Relaxed structures: Im-3m V(100) on Fm-3m NaBr(100)

2 cells of V(100) on 1 of NaBr(100), with [011] along [011]; the film is strained by −1.1% and −1.1% in the plane and +1.2% along its normal. The learned potential PET-MAD placed the film on the substrate, for up to three pairs of terminations. DFT then relaxed up to 6 Å on each side of the interface, with the rest of the substrate held and the rest of the film rigid, and the same atoms of each slab alone.

The interface (Br7Na7V16), relaxed in r2SCAN+rVV10:
30
Lattice="4.165 0 0 0 4.165 0 0 0 44.8" pbc="T T F"
Br 2.084 2.077 6.868
Na 0.003 4.162 6.997
Na 2.091 2.085 9.859
Br 0 4.162 9.896
Na 0 0 12.829
Br 2.083 2.083 12.829
Br 0 0 15.774
Na 2.083 2.083 15.774
Na 0 0 18.719
Br 2.083 2.083 18.719
Na 2.079 2.075 21.676
Br 4.162 4.158 21.674
Na 4.162 4.113 24.584
Br 2.077 2.058 24.679
V 2.055 2.265 27.587
V 4.135 0.194 27.782
V 2.053 0.214 28.985
V 4.136 2.295 28.984
V 4.136 0.225 30.505
V 2.054 2.308 30.508
V 2.055 0.233 32.037
V 4.138 2.316 32.038
V 4.139 0.237 33.493
V 2.057 2.32 33.493
V 2.056 0.236 35.034
V 4.138 2.318 35.034
V 4.137 0.232 36.543
V 2.055 2.315 36.543
V 2.051 0.229 37.907
V 4.134 2.312 37.907

The strained slab of Im-3m V(100) alone (V16), relaxed in r2SCAN+rVV10:
16
Lattice="4.165 0 0 0 4.165 0 0 0 24" pbc="T T F"
V 4.131 0.215 6.922
V 2.048 2.297 6.922
V 2.052 0.219 8.241
V 4.135 2.302 8.241
V 4.137 0.222 9.747
V 2.054 2.304 9.747
V 2.056 0.224 11.286
V 4.139 2.307 11.286
V 4.14 0.225 12.731
V 2.057 2.308 12.731
V 2.056 0.224 14.271
V 4.139 2.306 14.271
V 4.138 0.22 15.781
V 2.055 2.302 15.781
V 2.052 0.217 17.145
V 4.134 2.299 17.145
